Relaxed crystal structures

ScMoO2(OH)2 (Fdd2), relaxed in r2SCAN+U:
{"group": "Fdd2", "cell": {"a": 10.365, "b": 9.092, "c": 6.422}, "sites": [["Mo", "8a", 0, 0, 0], ["Sc", "8a", 0, 0, 0.5239], ["O", "16b", 0.1779, 0.1191, 0.0014], ["O", "16b", 0.1814, 0.1148, 0.5084], ["H", "16b", 0.2387, 0.0237, 0.5062]]}

FeMoO4F (C2/c), relaxed in PBE+U:
{"group": "C2/c", "cell": {"a": 7.842, "b": 8.241, "c": 7.741, "beta": 118.4}, "sites": [["Fe", "4b", 0, 0.5, 0], ["Mo", "4e", 0, 0.1348, 0.25], ["F", "4e", 0, 0.5557, 0.25], ["O", "8f", 0.2104, 0.0102, 0.3578], ["O", "8f", 0.005, 0.2626, 0.0682]]}

AlMoO2(OH)2 (Fdd2), relaxed in r2SCAN:
{"group": "Fdd2", "cell": {"a": 9.949, "b": 8.55, "c": 6.152}, "sites": [["Mo", "8a", 0, 0, 0], ["Al", "8a", 0, 0, 0.5216], ["O", "16b", 0.1832, 0.1205, 0.9867], ["O", "16b", 0.1739, 0.1204, 0.5316], ["H", "16b", 0.2342, 0.022, 0.5186]]}

TaMoO4 (P21/c), relaxed in r2SCAN+U:
{"group": "P2_1/c", "cell": {"a": 6.323, "b": 4.813, "c": 5.673, "beta": 123.22}, "sites": [["Mo", "2a", 0, 0, 0], ["Ta", "2b", 0.5, 0, 0], ["O", "4e", 0.1716, 0.3181, 0.302], ["O", "4e", 0.6361, 0.296, 0.3046]]}

NaMoO3 (P-1), relaxed in r2SCAN+U:
{"group": "P-1", "cell": {"a": 5.424, "b": 5.446, "c": 7.697, "alpha": 89.86, "beta": 89.94, "gamma": 89.7}, "sites": [["Na", "2i", 0.0027, 0.5206, 0.2472], ["Na", "2i", 0.4963, 0.0239, 0.2469], ["Mo", "1a", 0, 0, 0], ["Mo", "1b", 0, 0, 0.5], ["Mo", "1e", 0.5, 0.5, 0], ["Mo", "1h", 0.5, 0.5, 0.5], ["O", "2i", 0.0567, 0.0054, 0.7561], ["O", "2i", 0.2092, 0.2782, 0.4735], ["O", "2i", 0.2192, 0.2887, 0.0283], ["O", "2i", 0.2909, 0.7773, 0.4696], ["O", "2i", 0.2911, 0.7796, 0.0337], ["O", "2i", 0.4404, 0.5161, 0.7555]]}
